Relaxed surfaces of ZrPtGe (Pnma)

Miller indices refer to the conventional cell with roughly a = 6.7 Å, b = 4.0 Å, c = 7.7 Å. A slab's termination, or an adsorbate's site, needn't be the most stable one. Unless it was free, the lattice is the bulk crystal's, which may come from another functional.

A (001) slab (4 Ge, 4 Pt and 4 Zr atoms), relaxed in r2SCAN:
12
Lattice="3.9873 0 0 0 6.6944 0 0 0 21.7099" pbc="T T F"
Pt 2.99 2.429 7.76
Ge 2.99 5.039 7.776
Zr 0.997 0.211 8.413
Zr 0.997 3.62 9.32
Ge 2.99 1.607 10.04
Pt 2.99 5.731 10.327
Pt 0.997 0.963 11.383
Ge 0.997 5.088 11.67
Zr 2.99 3.074 12.389
Zr 2.99 6.483 13.297
Ge 0.997 1.655 13.934
Pt 0.997 4.265 13.95

A (001) slab with OH added as an adsorbate (8 Ge, 1 H, 1 O, 8 Pt and 8 Zr atoms), relaxed in r2SCAN with the first 12 atoms held:
26
Lattice="3.9873 6.6944 0 -3.9873 6.6944 0 0 0 21.7099" pbc="T T F"
Pt -0.997 2.429 6.51
Ge -0.997 5.039 6.526
Ge 2.99 5.039 6.526
Pt -0.997 9.124 6.51
Zr -2.99 6.906 7.163
Zr 0.997 6.906 7.163
Zr 0.997 3.62 8.07
Zr 0.997 10.314 8.07
Ge -0.997 8.301 8.79
Ge 2.99 8.301 8.79
Pt -0.997 5.731 9.077
Pt 2.99 5.731 9.077
Pt -2.982 7.686 10.129
Pt 0.99 7.686 10.128
Ge -3.001 5.121 10.431
Ge 1.007 5.121 10.43
Zr -0.996 3.106 11.135
Zr -0.996 9.774 11.101
Zr -0.997 6.52 12.029
Zr 2.988 6.493 12.186
Pt 0.898 4.246 12.689
Ge -2.976 8.369 12.677
Ge 0.983 8.37 12.677
Pt 1.104 10.941 12.69
O 2.988 5.306 13.843
H 2.969 5.423 14.795
